Relaxed point defects in ZnSnCs2S4 (Fddd)

Each is one defect in a periodic cell, named by the atoms that it adds and removes. Nearby atoms may have rearranged, and its site needn't be the most stable one. Unless it was free, the lattice is the bulk crystal's, which may come from another functional.

One S vacancy (Cs12S23Sn6Zn6, charge +2), relaxed in r2SCAN+rVV10:
47
Lattice="-9.1334 6.8384 0 -9.1334 -6.8384 0 0 6.8384 12.1213" pbc="T T T"
Zn -6.099 -0.038 0.047
Sn -3.026 0.061 0.046
Sn -9.178 0.004 0.062
Zn -12.204 0.142 0.185
S -10.453 5.591 1.18
S -7.641 -1.367 1.282
S -13.854 -1.258 1.363
S -10.673 1.33 1.422
S -4.569 1.276 1.367
Cs -10.753 -3.343 1.803
Cs -7.659 3.316 1.805
Cs -13.533 3.597 1.868
Cs -9.08 -0.027 4.409
Cs -12.113 6.829 4.386
Cs -6.064 6.845 4.494
S -6.05 2.173 4.723
S -9.096 8.986 4.744
S -12.144 2.116 4.789
S -15.22 4.701 4.774
S -9.14 4.738 4.774
S -3.024 4.762 4.798
Zn -4.547 3.438 6.048
Zn -16.722 3.41 6.081
Sn -13.681 3.412 6.084
Zn -10.638 3.424 6.078
Sn -7.593 3.437 6.051
Sn -1.499 3.422 6.07
S -3.054 2.097 7.324
S -9.098 -2.173 7.43
S -15.224 2.105 7.372
S -9.108 2.13 7.363
S -12.156 4.707 7.395
S -6.048 4.727 7.356
Cs -6.008 0.071 7.606
Cs -12.129 -0.009 7.759
Cs -9.141 6.855 7.775
Cs -13.638 3.19 10.287
Cs -7.676 3.651 10.26
Cs -10.759 10.056 10.328
S -16.735 5.468 10.553
S -10.591 1.375 10.827
S -4.516 5.58 10.866
S -10.865 5.699 10.895
S -7.618 8.105 10.888
S -13.888 8.343 11.029
Zn -0.188 6.52 11.568
Sn -15.112 6.557 11.817

One S vacancy (Cs12S23Sn6Zn6, charge +1, atomic moments summing to 0.6 μB), relaxed in r2SCAN+rVV10:
47
Lattice="-9.1334 6.8384 0 -9.1334 -6.8384 0 0 6.8384 12.1213" pbc="T T T"
Sn -9.197 -0.031 0.033
Zn -6.115 -0.041 0.024
Sn -3.041 0.065 0.008
Sn -15.389 0.077 0.108
Zn -12.296 0.052 0.088
S -10.515 5.574 1.159
S -7.64 -1.392 1.256
S -13.826 -1.279 1.331
S -10.705 1.236 1.397
S -4.59 1.259 1.354
Cs -7.645 3.354 1.741
Cs -10.828 -3.298 1.765
Cs -13.517 3.546 1.807
Cs -9.057 -0.034 4.382
Cs -12.107 6.806 4.356
Cs -5.992 6.822 4.442
S -6.042 2.147 4.729
S -9.076 8.995 4.714
S -12.132 2.126 4.788
S -15.195 4.72 4.788
S -9.123 4.738 4.775
S -3.016 4.763 4.81
Sn -7.579 3.424 6.043
Zn -4.534 3.421 6.043
Zn -16.705 3.414 6.075
Sn -13.667 3.419 6.092
Zn -10.623 3.425 6.081
Sn -1.482 3.415 6.055
S -3.033 2.07 7.293
S -6.038 4.716 7.348
S -9.094 -2.183 7.416
S -15.206 2.108 7.373
S -9.096 2.122 7.355
S -12.132 4.713 7.39
Cs -5.989 0.058 7.749
Cs -12.127 0.019 7.775
Cs -9.103 6.856 7.774
Cs -7.594 3.559 10.289
Cs -10.784 10.043 10.344
Cs -13.731 3.404 10.384
S -16.652 5.5 10.688
S -10.608 1.377 10.819
S -10.82 5.649 10.825
S -4.539 5.592 10.823
S -7.637 8.099 10.875
S -13.827 8.263 10.989
Zn -0.165 6.507 11.556

One Cs vacancy (Cs11S24Sn6Zn6, charge -1), relaxed in r2SCAN+rVV10:
47
Lattice="-9.1334 6.8384 0 -9.1334 -6.8384 0 0 6.8384 12.1213" pbc="T T T"
Sn -9.134 0.001 0.011
Zn -12.185 0.002 0.051
Zn -6.079 -0.001 0.052
S -16.792 1.34 1.247
S -10.61 5.49 1.238
S -13.741 -1.252 1.349
S -7.609 -1.312 1.316
S -10.66 1.306 1.324
S -4.53 1.245 1.359
Cs -10.703 -3.404 1.707
Cs -13.703 3.417 1.741
Cs -7.565 3.407 1.708
Cs -9.124 -0.004 4.329
Cs -11.967 6.789 4.425
Cs -6.279 6.874 4.424
S -6.065 2.094 4.74
S -9.16 4.587 4.662
S -3.048 4.746 4.747
S -9.092 9.088 4.654
S -12.195 2.086 4.773
S -15.191 4.749 4.78
Sn -7.606 3.403 6.034
Zn -4.555 3.419 6.021
Sn -1.508 3.428 6.036
Zn -16.74 3.444 6.059
Sn -13.693 3.414 6.086
Zn -10.648 3.381 6.061
S -9.127 -2.083 7.333
S -9.119 2.068 7.328
S -3.054 2.129 7.305
S -6.062 4.696 7.311
S -15.256 2.149 7.372
S -12.128 4.672 7.377
Cs -12.207 -0.024 7.768
Cs -6.04 0.025 7.766
Cs -7.698 3.575 10.284
Cs -10.571 10.104 10.286
Cs -13.703 3.419 10.403
S -10.666 1.296 10.805
S -4.595 5.536 10.838
S -16.737 5.552 10.794
S -13.676 8.15 10.841
S -10.704 5.546 10.882
S -7.567 8.139 10.885
Zn -9.134 0 12.078
Sn -3.033 6.809 12.117
Sn -15.236 6.87 12.113

One Zn vacancy (Cs12S24Sn6Zn5, charge -2), relaxed in r2SCAN+rVV10:
47
Lattice="-9.1334 6.8384 0 -9.1334 -6.8384 0 0 6.8384 12.1213" pbc="T T T"
Zn -12.252 0.001 -0.001
Sn -9.135 0.001 0
Zn -6.02 0.001 0
S -13.729 -1.283 1.285
S -7.601 -1.292 1.294
S -10.671 1.286 1.301
S -4.544 1.279 1.293
S -16.598 1.413 1.435
S -10.814 5.417 1.428
Cs -10.551 -3.58 1.63
Cs -7.729 3.59 1.63
Cs -13.709 3.422 1.654
Cs -9.129 -0.002 4.299
Cs -12.212 6.838 4.267
Cs -6.044 6.835 4.266
S -6.076 2.15 4.735
S -3.048 4.699 4.743
S -12.162 2.117 4.774
S -15.236 4.729 4.781
S -9.142 4.744 4.796
S -9.119 8.94 4.788
Zn -16.745 3.42 6.06
Sn -13.699 3.42 6.061
Zn -10.651 3.419 6.06
Sn -7.604 3.42 6.058
Zn -4.561 3.42 6.058
Sn -1.521 3.419 6.058
S -9.121 -2.102 7.331
S -15.236 2.11 7.339
S -9.14 2.096 7.322
S -12.161 4.722 7.346
S -3.048 2.138 7.372
S -6.076 4.691 7.381
Cs -9.127 6.841 7.821
Cs -12.215 -0.001 7.851
Cs -6.042 0.007 7.851
Cs -7.73 3.253 10.486
Cs -13.708 3.418 10.469
Cs -10.555 10.416 10.485
S -10.81 1.422 10.686
S -16.6 5.427 10.679
S -10.67 5.555 10.819
S -4.548 5.56 10.825
S -13.727 8.125 10.833
S -7.601 8.133 10.828
Sn -15.392 6.839 12.118
Sn -2.884 6.84 12.117

One Zn vacancy (Cs12S24Sn6Zn5, charge -1, atomic moments summing to 0.6 μB), relaxed in r2SCAN+rVV10:
47
Lattice="-9.1334 6.8384 0 -9.1334 -6.8384 0 0 6.8384 12.1213" pbc="T T T"
Zn -12.25 0.001 -0.001
Sn -9.138 0.001 -0.001
Zn -6.025 0.001 -0.001
Sn -2.895 0.001 -0.001
S -13.755 -1.297 1.265
S -7.592 -1.29 1.287
S -10.684 1.282 1.296
S -4.522 1.291 1.275
S -16.655 1.411 1.404
S -10.757 5.42 1.394
Cs -10.594 -3.495 1.673
Cs -13.708 3.422 1.698
Cs -7.691 3.504 1.673
Cs -9.128 -0.002 4.313
Cs -12.211 6.844 4.301
Cs -6.045 6.828 4.298
S -6.073 2.147 4.738
S -3.049 4.703 4.746
S -12.161 2.122 4.767
S -15.234 4.726 4.776
S -9.141 4.737 4.785
S -9.117 8.948 4.776
Zn -16.744 3.42 6.06
Sn -13.697 3.42 6.06
Zn -10.651 3.42 6.06
Sn -7.605 3.42 6.058
Zn -4.559 3.42 6.059
Sn -1.518 3.419 6.058
S -9.119 -2.109 7.343
S -15.234 2.112 7.343
S -9.14 2.103 7.333
S -3.048 2.135 7.37
S -12.16 4.718 7.352
S -6.073 4.693 7.379
Cs -12.214 -0.008 7.814
Cs -6.042 0.015 7.816
Cs -9.126 6.841 7.806
Cs -7.686 3.34 10.447
Cs -13.709 3.418 10.42
Cs -10.599 10.33 10.444
S -10.756 1.418 10.721
S -16.655 5.429 10.713
S -4.522 5.549 10.844
S -10.684 5.558 10.823
S -7.591 8.13 10.832
S -13.754 8.138 10.854
Sn -15.384 6.84 12.12

One Sn vacancy (Cs12S24Sn5Zn6, charge -4), relaxed in r2SCAN+rVV10:
47
Lattice="-9.1334 6.8384 0 -9.1334 -6.8384 0 0 6.8384 12.1213" pbc="T T T"
Zn -7.558 0.007 0.007
S -16.743 1.243 1.312
S -10.673 5.571 1.284
S -7.588 -1.558 1.445
S -13.88 -1.437 1.412
S -4.412 1.404 1.43
S -10.693 1.526 1.472
Cs -10.649 -3.321 1.578
Cs -13.706 3.428 1.573
Cs -7.688 3.375 1.579
Cs -9.11 -0.017 4.085
Cs -12.137 6.802 4.251
Cs -6.101 6.844 4.254
S -12.167 2.151 4.746
S -9.114 8.98 4.747
S -6.07 2.146 4.75
S -15.228 4.753 4.802
S -9.142 4.763 4.809
S -3.047 4.755 4.805
Zn -16.733 3.421 6.059
Sn -13.697 3.424 6.059
Zn -10.661 3.426 6.058
Sn -7.608 3.425 6.055
Zn -4.556 3.421 6.057
Sn -1.51 3.421 6.055
S -15.227 2.091 7.315
S -9.14 2.091 7.306
S -3.046 2.085 7.305
S -9.117 -2.14 7.369
S -12.168 4.7 7.371
S -6.07 4.702 7.359
Cs -12.129 0.044 7.852
Cs -6.102 0.006 7.856
Cs -9.114 6.855 8.037
Cs -13.711 3.415 10.542
Cs -7.679 3.483 10.54
Cs -10.644 10.158 10.534
S -10.696 5.31 10.647
S -4.399 5.425 10.67
S -13.877 8.279 10.704
S -7.592 8.395 10.678
S -10.672 1.268 10.824
S -16.743 5.605 10.797
Sn -15.085 6.84 12.118
Zn -10.677 6.839 12.12
Sn -3.196 6.838 12.112
Zn -0.009 6.841 12.117

One Sn vacancy (Cs12S24Sn5Zn6, charge -3, atomic moments summing to 0.6 μB), loosely relaxed in r2SCAN+rVV10:
47
Lattice="-9.1334 6.8384 0 -9.1334 -6.8384 0 0 6.8384 12.1213" pbc="T T T"
Zn -10.671 0.002 0.002
S -7.721 -1.627 1.344
S -16.719 1.239 1.296
S -10.699 5.578 1.271
S -13.771 -1.377 1.41
S -4.53 1.342 1.428
S -10.573 1.614 1.383
Cs -13.721 3.436 1.562
Cs -10.728 -3.446 1.652
Cs -7.607 3.494 1.655
Cs -9.113 -0.011 4.12
Cs -12.141 6.81 4.256
Cs -6.096 6.845 4.262
S -12.165 2.146 4.746
S -6.072 2.136 4.759
S -15.228 4.734 4.777
S -3.046 4.749 4.797
S -9.144 4.758 4.805
S -9.111 8.968 4.758
Zn -16.737 3.422 6.058
Sn -13.697 3.423 6.058
Zn -10.656 3.426 6.059
Sn -7.608 3.425 6.056
Zn -4.557 3.421 6.057
Sn -1.51 3.421 6.056
S -15.227 2.111 7.339
S -9.142 2.093 7.311
S -3.045 2.092 7.314
S -9.114 -2.125 7.356
S -12.168 4.703 7.372
S -6.07 4.712 7.352
Cs -6.097 0.002 7.849
Cs -12.138 0.032 7.854
Cs -9.114 6.852 7.998
Cs -7.598 3.356 10.46
Cs -10.724 10.284 10.461
Cs -13.722 3.407 10.553
S -10.567 5.229 10.743
S -4.523 5.492 10.68
S -13.767 8.215 10.704
S -10.7 1.266 10.843
S -16.722 5.608 10.814
S -7.714 8.464 10.765
Sn -15.052 6.839 12.117
Zn -7.5 6.837 12.116
Sn -3.232 6.838 12.115
Zn -0.011 6.842 12.118

One interstitial S atom (Cs12S25Sn6Zn6, charge -2), loosely relaxed in r2SCAN+rVV10:
49
Lattice="-9.1334 6.8384 0 -9.1334 -6.8384 0 0 6.8384 12.1213" pbc="T T T"
Zn -5.963 0.01 0.004
Sn -2.732 0.111 0.561
S -10.368 4.879 0.577
S -13.617 -1.274 1.207
S -16.804 1.042 1.174
S -7.548 -1.378 1.253
S -10.573 1.156 1.312
S -4.76 1.429 1.329
Cs -7.545 3.49 1.607
Cs -10.699 -3.058 1.738
Cs -13.367 3.423 1.694
S -1.512 0.725 2.54
Cs -6.253 6.91 4.234
Cs -9.057 0.024 4.322
Cs -3.673 0.074 4.639
S -6.164 2.373 4.726
S -15.304 4.625 4.839
S -9.28 4.785 4.806
S -3.096 4.945 4.842
S -12.213 2.063 4.87
S -9.115 9.082 4.882
Zn -10.717 3.427 6.102
Sn -7.716 3.539 6.102
Zn -4.65 3.644 6.053
Sn -1.572 3.555 6.05
Sn -13.752 3.363 6.152
Zn -16.798 3.441 6.253
S -3.174 2.284 7.308
S -9.187 -1.999 7.41
S -9.163 2.124 7.372
S -6.184 4.833 7.417
S -15.272 2.087 7.469
S -12.229 4.675 7.452
Cs -6.017 0.149 7.738
Cs -9.209 6.875 7.707
Cs -3.055 6.811 8.089
Cs -10.541 9.875 10.128
Cs -13.599 3.25 10.494
Cs -7.662 3.331 10.491
S -16.477 5.534 10.504
S -10.623 5.6 10.687
S -7.552 8.037 10.71
S -13.573 8.234 10.79
S -10.594 1.328 10.922
S -4.314 5.637 11.143
Zn -9.085 13.402 11.803
Sn -15.138 6.849 11.989
Zn -12.113 6.848 12.046
Sn -9.036 6.771 12.064

One interstitial S atom (Cs12S25Sn6Zn6, charge -1, atomic moments summing to 0.6 μB), relaxed in r2SCAN+rVV10:
49
Lattice="-9.1334 6.8384 0 -9.1334 -6.8384 0 0 6.8384 12.1213" pbc="T T T"
Zn -5.989 0.027 0.022
Sn -2.836 0.106 0.381
S -10.247 5.014 0.753
S -16.693 1.184 1.132
S -13.603 -1.282 1.226
S -7.532 -1.312 1.314
S -10.574 1.24 1.289
S -4.683 1.471 1.276
Cs -10.641 -3.26 1.744
Cs -13.48 3.393 1.741
Cs -7.468 3.435 1.653
S -1.497 0.278 2.409
Cs -6.238 6.887 4.237
Cs -9.129 0.053 4.336
Cs -3.644 0.12 4.698
S -6.17 2.336 4.771
S -15.309 4.64 4.789
S -9.276 4.769 4.803
S -3.113 4.878 4.801
S -9.192 9.033 4.843
S -12.22 2.065 4.864
Sn -13.772 3.376 6.122
Zn -10.73 3.43 6.106
Sn -7.723 3.539 6.121
Sn -1.591 3.539 6.068
Zn -4.659 3.626 6.081
Zn -16.819 3.432 6.164
S -9.175 -2.022 7.382
S -15.311 2.092 7.414
S -9.184 2.152 7.405
S -3.172 2.308 7.383
S -12.256 4.691 7.429
S -6.184 4.853 7.41
Cs -6.066 0.129 7.734
Cs -9.242 6.884 7.753
Cs -3.1 6.829 7.999
Cs -10.574 10.053 10.226
Cs -13.633 3.328 10.427
Cs -7.578 3.428 10.454
S -16.496 5.54 10.546
S -7.543 8.055 10.746
S -10.593 5.528 10.777
S -13.537 8.197 10.773
S -10.598 1.31 10.888
S -4.357 5.568 11.128
Zn -18.14 6.695 11.835
Sn -15.092 6.837 11.981
Zn -12.082 6.839 12.07
Sn -9.043 6.794 12.101

One interstitial Cs atom (Cs13S24Sn6Zn6, charge +1), relaxed in r2SCAN+rVV10:
49
Lattice="-9.1334 6.8384 0 -9.1334 -6.8384 0 0 6.8384 12.1213" pbc="T T T"
S -7.578 -1.138 0.966
S -4.811 1.268 1.013
Cs -11.527 -3.392 1.237
S -16.959 1.34 1.199
S -10.811 5.623 1.176
S -13.863 -1.105 1.336
S -10.734 1.365 1.254
Cs -7.665 3.411 1.567
Cs -13.66 3.498 1.679
Cs -8.701 -3.09 3.151
Cs -9.304 0.298 4.336
Cs -12.234 6.874 4.281
Cs -6.142 6.873 4.332
S -9.179 4.622 4.552
S -12.22 2.109 4.712
S -6.089 2.063 4.653
S -2.83 4.36 4.658
S -15.377 4.565 5.002
S -9.067 8.447 5.482
Sn -7.605 3.43 5.904
Zn -10.69 3.47 5.947
Zn -4.559 3.327 5.968
Sn -13.7 3.318 6.139
Sn -1.526 3.196 6.312
Zn -16.736 3.196 6.528
S -6.044 4.736 7.152
S -9.162 2.249 7.3
S -12.183 4.769 7.257
S -9.165 -2.157 7.449
S -15.061 1.95 7.546
S -3.242 2.101 7.513
Cs -12.127 -0.113 7.644
Cs -6.175 0.051 7.737
Cs -9.17 6.299 7.948
Cs -7.633 3.414 10.296
Cs -13.84 3.616 10.274
Cs -10.768 10.294 10.392
S -4.666 5.525 10.547
S -7.827 8.229 10.546
S -10.779 1.315 10.637
S -16.864 5.6 10.746
S -10.895 5.623 10.809
S -13.827 8.239 10.81
Zn -6.208 6.928 11.637
Sn -3.199 6.834 11.9
Zn -9.302 0.049 11.981
Sn -9.27 6.941 11.968
Sn -15.376 6.923 12.054
Zn -12.323 6.975 12.119

One interstitial Zn atom (Cs12S24Sn6Zn7, charge +2), relaxed in r2SCAN+rVV10:
49
Lattice="-9.1334 6.8384 0 -9.1334 -6.8384 0 0 6.8384 12.1213" pbc="T T T"
Zn -12.233 0.02 0.004
Zn -6.089 0.031 0.006
Sn -15.276 -0.153 0.114
Sn -3.046 0.209 0.116
S -13.665 -1.425 1.276
S -7.619 -1.264 1.268
S -10.703 1.31 1.272
S -4.66 1.475 1.28
S -16.815 1.081 1.604
Cs -7.672 3.309 1.649
S -10.634 5.814 1.602
Cs -10.65 -3.251 1.661
Cs -13.737 3.446 1.751
Zn -9.157 6.867 3.175
Cs -14.724 -0.013 4.337
Cs -3.59 0.053 4.331
Cs -9.157 0.026 4.35
S -9.142 4.946 4.599
S -9.161 8.778 4.603
S -12.086 2.274 4.693
S -6.177 2.258 4.69
S -15.364 4.619 4.711
S -2.996 4.632 4.709
Zn -16.707 3.24 6.031
Sn -1.586 3.227 5.992
Sn -13.719 3.444 6.009
Zn -4.589 3.437 6.024
Zn -10.727 3.64 6.01
Sn -7.587 3.651 5.985
S -9.126 -2.44 7.312
S -15.153 2.005 7.273
S -3.177 2.01 7.275
S -9.182 2.469 7.293
S -12.273 4.873 7.27
S -6.002 4.858 7.284
Cs -12.066 0.008 7.821
Cs -6.25 0.043 7.812
Cs -9.149 6.856 7.794
Cs -13.719 3.452 10.289
Cs -7.542 3.585 10.344
Cs -10.789 10.129 10.347
S -10.741 5.642 10.755
S -7.579 8.094 10.759
S -10.596 1.408 10.902
S -16.863 5.498 10.893
S -4.42 5.569 10.982
S -13.897 8.16 10.981
Zn -9.162 0.028 12.067
Sn -9.16 6.865 12.074

One interstitial Zn atom (Cs12S24Sn6Zn7, charge +1, atomic moments summing to 0.6 μB), loosely relaxed in r2SCAN+rVV10:
49
Lattice="-9.1334 6.8384 0 -9.1334 -6.8384 0 0 6.8384 12.1213" pbc="T T T"
Sn -3.075 0.094 0.019
Sn -15.261 -0.075 0.053
S -13.668 -1.384 1.241
S -4.661 1.424 1.22
S -7.623 -1.251 1.256
S -10.71 1.299 1.266
S -16.805 1.11 1.579
S -10.627 5.815 1.594
Cs -10.709 -3.305 1.673
Cs -7.623 3.342 1.692
Cs -13.731 3.464 1.685
Zn -9.148 6.865 3.184
Cs -9.15 0.027 4.34
Cs -3.508 0.092 4.335
Cs -14.796 -0.06 4.358
S -9.19 8.811 4.647
S -12.093 2.264 4.676
S -15.341 4.638 4.692
S -9.092 4.937 4.659
S -6.133 2.202 4.772
S -3.029 4.673 4.775
Zn -16.732 3.283 6.015
Sn -13.713 3.446 5.99
Zn -10.691 3.606 6.01
Sn -1.569 3.295 6.056
Zn -4.587 3.436 6.103
Sn -7.598 3.578 6.07
S -15.169 2.032 7.258
S -12.257 4.852 7.262
S -9.089 -2.343 7.354
S -3.135 2.055 7.364
S -9.224 2.357 7.35
S -6.019 4.801 7.394
Cs -12.064 0.033 7.808
Cs -6.239 0.021 7.805
Cs -9.143 6.857 7.787
Cs -13.724 3.438 10.299
Cs -7.57 3.52 10.374
Cs -10.773 10.212 10.383
S -10.71 5.593 10.754
S -4.567 5.579 10.802
S -7.631 8.152 10.757
S -10.604 1.387 10.867
S -16.856 5.516 10.88
S -13.807 8.152 10.866
Zn -9.167 0.039 12.086
Zn -12.22 6.845 12.082
Sn -9.166 6.866 12.066
Zn -6.113 6.882 12.064

One interstitial Sn atom (Cs12S24Sn7Zn6, charge +4), relaxed in r2SCAN+rVV10:
49
Lattice="-9.1334 6.8384 0 -9.1334 -6.8384 0 0 6.8384 12.1213" pbc="T T T"
Sn -15.327 -0.223 0.012
Sn -9.141 -0.002 0.039
Zn -9.143 6.828 0.059
S -7.434 -1.127 1.307
S -10.842 1.111 1.323
S -10.772 5.654 1.34
S -16.662 1.152 1.371
S -13.675 -1.424 1.494
S -4.597 1.415 1.502
Cs -9.972 -3.405 1.737
Cs -13.711 3.414 1.702
Cs -8.307 3.41 1.75
Sn -4.566 3.418 2.878
Cs -9.125 -0.002 4.286
Cs -15.198 0.236 4.439
Cs -12.185 6.594 4.426
S -6.064 2.36 4.514
S -3.063 4.479 4.508
S -12.141 2.156 4.752
S -15.25 4.7 4.761
S -9.175 4.924 4.783
S -9.078 8.76 4.766
Sn -1.52 3.112 6.01
Zn -16.769 3.416 6.017
Zn -10.623 3.426 6.024
Sn -7.603 3.724 6.02
Sn -13.696 3.423 6.091
Zn -4.558 3.417 6.306
S -9.351 -2.146 7.171
S -8.91 2.139 7.172
S -3.16 1.944 7.291
S -5.958 4.882 7.304
S -15.298 2.225 7.416
S -12.095 4.61 7.426
Cs -6.278 -0.274 7.839
Cs -11.976 0.281 7.826
Cs -9.124 6.843 7.927
Cs -13.709 3.415 10.334
Cs -7.453 3.383 10.338
Cs -10.829 10.292 10.331
S -4.562 5.984 10.75
S -13.728 7.724 10.782
S -10.501 1.496 10.942
S -16.902 5.338 10.938
S -10.531 5.364 10.873
S -7.755 8.328 10.889
Zn -12.06 6.707 11.932
Zn -6.222 6.976 11.931
Sn -2.959 7.061 12.12

One interstitial Sn atom (Cs12S24Sn7Zn6, charge +2), relaxed in r2SCAN+rVV10:
49
Lattice="-9.1334 6.8384 0 -9.1334 -6.8384 0 0 6.8384 12.1213" pbc="T T T"
Sn -9.161 0.024 0.002
Sn -15.249 -0.201 0.07
Zn -12.226 0.046 0.11
S -10.61 5.242 0.967
S -4.505 1.21 1.248
S -7.612 -1.31 1.258
S -13.684 -1.402 1.359
S -10.674 1.284 1.371
S -16.95 0.968 1.457
Cs -7.573 3.277 1.598
Cs -10.725 -3.25 1.663
Cs -13.815 3.534 1.791
Sn -9.725 6.948 2.988
Cs -9.137 0.034 4.373
Cs -14.88 0.098 4.378
Cs -3.782 0.086 4.47
S -6.155 2.358 4.641
S -9.196 4.921 4.571
S -12.18 2.321 4.718
S -2.986 4.747 4.734
S -15.398 4.731 4.886
S -9.006 8.993 4.86
Zn -4.581 3.542 6.005
Zn -10.761 3.65 6.005
Sn -7.603 3.653 5.977
Sn -1.55 3.398 6.075
Sn -13.747 3.498 6.11
Zn -16.736 3.437 6.321
S -3.184 2.114 7.257
S -9.196 2.448 7.252
S -12.23 4.897 7.33
S -6.065 4.897 7.28
S -15.159 2.117 7.45
S -9.215 -2.204 7.504
Cs -12.102 0.063 7.736
Cs -9.161 6.881 7.82
Cs -6.179 0.154 7.854
Cs -7.625 3.538 10.339
Cs -10.856 9.964 10.297
Cs -13.594 3.397 10.364
S -16.664 5.396 10.729
S -4.581 5.526 10.721
S -10.588 1.297 10.793
S -10.773 5.673 10.806
S -7.6 8.104 10.797
S -13.877 8.213 11.077
Zn -0.021 6.625 11.76
Sn -3.037 6.789 12
Zn -6.093 6.796 12.054

One interstitial Sn atom (Cs12S24Sn7Zn6, charge +3, atomic moments summing to 0.7 μB), relaxed in r2SCAN+rVV10:
49
Lattice="-9.1334 6.8384 0 -9.1334 -6.8384 0 0 6.8384 12.1213" pbc="T T T"
Sn -15.268 -0.225 0.066
Zn -12.248 0.064 0.083
S -4.597 1.341 1.236
S -10.656 5.477 1.231
S -13.691 -1.413 1.332
S -7.641 -1.279 1.258
S -10.701 1.322 1.324
S -16.915 1.026 1.512
Cs -10.728 -3.223 1.62
Cs -7.576 3.223 1.599
Cs -13.837 3.503 1.775
Sn -9.485 6.925 3.128
Cs -9.156 0.042 4.341
Cs -3.756 0.037 4.354
Cs -14.76 0.05 4.366
S -9.169 4.843 4.537
S -12.133 2.31 4.694
S -6.157 2.298 4.675
S -2.986 4.698 4.716
S -9.012 8.995 4.717
S -15.412 4.681 4.834
Sn -1.575 3.341 6.048
Zn -4.572 3.489 6.008
Sn -7.564 3.628 6.016
Sn -13.733 3.47 6.055
Zn -10.767 3.607 6.055
Zn -16.686 3.423 6.317
S -3.159 2.032 7.233
S -9.185 2.464 7.289
S -12.255 4.898 7.287
S -6.02 4.886 7.282
S -15.148 2.063 7.381
S -9.201 -2.311 7.463
Cs -12.092 0.035 7.767
Cs -9.178 6.864 7.82
Cs -6.186 0.113 7.854
Cs -13.655 3.434 10.313
Cs -7.607 3.606 10.336
Cs -10.867 10.031 10.346
S -10.598 1.356 10.823
S -16.779 5.396 10.801
S -4.519 5.527 10.821
S -10.803 5.685 10.781
S -7.607 8.08 10.751
S -13.938 8.202 11.053
Zn -9.17 -0.106 11.832
Zn -6.124 6.812 12.064
Sn -9.187 6.875 12.091
Sn -3.08 6.932 12.062

One interstitial Sn atom (Cs12S24Sn7Zn6, charge +1, atomic moments summing to 0.4 μB), loosely relaxed in r2SCAN+rVV10:
49
Lattice="-9.1334 6.8384 0 -9.1334 -6.8384 0 0 6.8384 12.1213" pbc="T T T"
Zn -12.247 0.087 0.063
Sn -9.184 0.056 0.051
S -16.971 1.431 0.937
S -10.568 5.378 0.868
S -7.634 -1.255 1.321
S -4.544 1.249 1.292
S -13.808 -1.212 1.357
S -10.731 1.305 1.387
Cs -10.833 -3.222 1.722
Cs -7.597 3.349 1.783
Cs -13.804 3.478 1.751
Sn -9.291 6.964 2.692
Cs -9.15 0.015 4.384
Cs -3.409 0.019 4.441
Cs -5.908 6.834 4.5
S -12.199 2.197 4.801
S -6.114 2.151 4.773
S -3.066 4.733 4.775
S -9.011 9.097 4.805
S -9.227 4.664 4.891
S -15.276 4.775 4.865
Sn -7.626 3.398 6.131
Zn -4.58 3.43 6.062
Sn -1.534 3.441 6.072
Sn -13.725 3.463 6.136
Zn -10.704 3.405 6.183
Zn -16.739 3.516 6.24
S -3.067 2.064 7.279
S -9.156 2.097 7.43
S -12.188 4.742 7.44
S -6.073 4.723 7.371
S -9.208 -2.111 7.463
S -15.24 2.16 7.455
Cs -12.232 0.013 7.727
Cs -6.078 0.054 7.812
Cs -9.126 6.882 7.781
Cs -7.695 3.635 10.315
Cs -10.806 10.029 10.284
Cs -13.696 3.459 10.399
S -10.764 1.362 10.642
S -16.685 5.444 10.688
S -4.65 5.548 10.769
S -10.747 5.665 10.835
S -13.762 8.208 10.87
S -7.64 8.177 10.867
Zn -9.201 -0.068 11.484
Sn -3.093 6.858 11.994
Sn -15.285 6.83 12.058
Zn -6.13 6.846 12.101

S in place of one Cs atom (Cs11S25Sn6Zn6, charge +1), loosely relaxed in r2SCAN+rVV10:
48
Lattice="-9.1334 6.8384 0 -9.1334 -6.8384 0 0 6.8384 12.1213" pbc="T T T"
Sn -15.158 0.085 0.003
Zn -12.226 0.507 0.042
Zn -18.228 0.048 0.091
Sn -3.034 -0.005 0.078
S -7.859 -1.362 0.917
S -13.404 -1.193 1.079
S -10.546 1.501 1.197
S -4.642 1.113 1.446
S -16.676 1.242 1.434
S -10.588 5.572 1.359
Cs -7.425 3.524 1.701
Cs -13.861 3.63 1.806
Cs -10.559 -3.586 1.918
Cs -9.187 -0.074 4.225
Cs -11.992 6.701 4.464
Cs -6.328 6.856 4.56
S -6.129 1.921 4.711
S -12.264 2.052 4.709
S -9.142 4.491 4.66
S -15.32 4.7 4.844
S -2.952 4.481 4.934
S -9.129 8.832 4.978
Zn -4.793 3.477 5.634
Zn -10.703 3.301 6.004
Sn -7.684 3.247 6.054
Sn -13.745 3.357 6.071
Zn -16.748 3.393 6.2
Sn -1.452 3.248 6.342
S -9.219 1.939 7.305
S -6.002 4.436 7.315
S -12.155 4.621 7.319
S -9.143 -2.076 7.437
S -15.237 2.108 7.451
Cs -12.206 0.037 7.819
Cs -6.089 -0.046 7.801
S -11.841 8.55 7.859
S -10.171 7.328 8.347
S -10.654 6.265 10.033
Cs -7.701 3.383 10.224
Cs -13.621 3.394 10.368
Cs -10.456 10.52 10.477
S -4.525 5.571 10.812
S -16.703 5.658 10.837
S -7.408 8.358 10.792
S -13.774 8.435 10.864
S -10.633 1.375 10.967
Sn -9.092 7.128 11.859
Zn -6.087 6.829 12.046
